Relaxed crystal structures

Sr3SiO5 (I4/mcm), relaxed in PBE:
{"group": "I4/mcm", "cell": {"a": 6.941, "c": 10.896}, "sites": [["Sr", "4a", 0, 0, 0.25], ["Sr", "8h", 0.1836, 0.6836, 0], ["Si", "4b", 0, 0.5, 0.25], ["O", "4c", 0, 0, 0], ["O", "16l", 0.1329, 0.6329, 0.6577]]}

Sr3(BO3)As (P63/mmc), relaxed in PBE:
{"group": "P6_3/mmc", "cell": {"a": 5.322, "c": 13.065}, "sites": [["Sr", "2b", 0, 0, 0.25], ["Sr", "4f", "1/3", "2/3", 0.6037], ["B", "2c", "1/3", "2/3", 0.25], ["As", "2a", 0, 0, 0], ["O", "6h", 0.4841, 0.9682, 0.25]]}

Sr6InSbO2 (Fm-3m), relaxed in PBE:
{"group": "Fm-3m", "cell": {"a": 10.364}, "sites": [["Sr", "24d", 0, 0.25, 0.25], ["In", "4a", 0, 0, 0], ["Sb", "4b", 0.5, 0.5, 0.5], ["O", "8c", 0.25, 0.25, 0.25]]}

SrMgSi (Pnma), relaxed in PBE:
{"group": "Pnma", "cell": {"a": 7.814, "b": 4.605, "c": 8.5}, "sites": [["Sr", "4c", 0.0148, 0.25, 0.6837], ["Mg", "4c", 0.1434, 0.25, 0.0645], ["Si", "4c", 0.2816, 0.25, 0.3908]]}

LiSr2AlSi2 (P-4m2), relaxed in PBE:
{"group": "P-4m2", "cell": {"a": 4.393, "c": 7.355}, "sites": [["Li", "1a", 0, 0, 0], ["Al", "1b", 0.5, 0.5, 0], ["Si", "2g", 0, 0.5, 0.2062], ["Sr", "2g", 0, 0.5, 0.67]]}

LiSr2Si3 (Fmmm), relaxed in PBE:
{"group": "Fmmm", "cell": {"a": 8.567, "b": 14.729, "c": 9.135}, "sites": [["Sr", "8i", 0, 0, 0.2466], ["Sr", "8f", 0.25, 0.25, 0.25], ["Li", "8h", 0, 0.3334, 0], ["Si", "8h", 0, 0.1609, 0], ["Si", "16o", 0.2433, 0.0809, 0]]}

Sr2CrO3 (Immm), relaxed in PBE:
{"group": "Immm", "cell": {"a": 3.538, "b": 3.92, "c": 12.991}, "sites": [["Sr", "4i", 0, 0, 0.3503], ["Cr", "2a", 0, 0, 0], ["O", "4i", 0, 0, 0.1559], ["O", "2d", 0, 0.5, 0]]}

Sr3SbO (Pm-3m), relaxed in PBE:
{"group": "Pm-3m", "cell": {"a": 5.135}, "sites": [["Sr", "3c", 0, 0.5, 0.5], ["Sb", "1a", 0, 0, 0], ["O", "1b", 0.5, 0.5, 0.5]]}

Sr3InO (Pm-3m), relaxed in PBE:
{"group": "Pm-3m", "cell": {"a": 5.233}, "sites": [["Sr", "3c", 0, 0.5, 0.5], ["In", "1a", 0, 0, 0], ["O", "1b", 0.5, 0.5, 0.5]]}
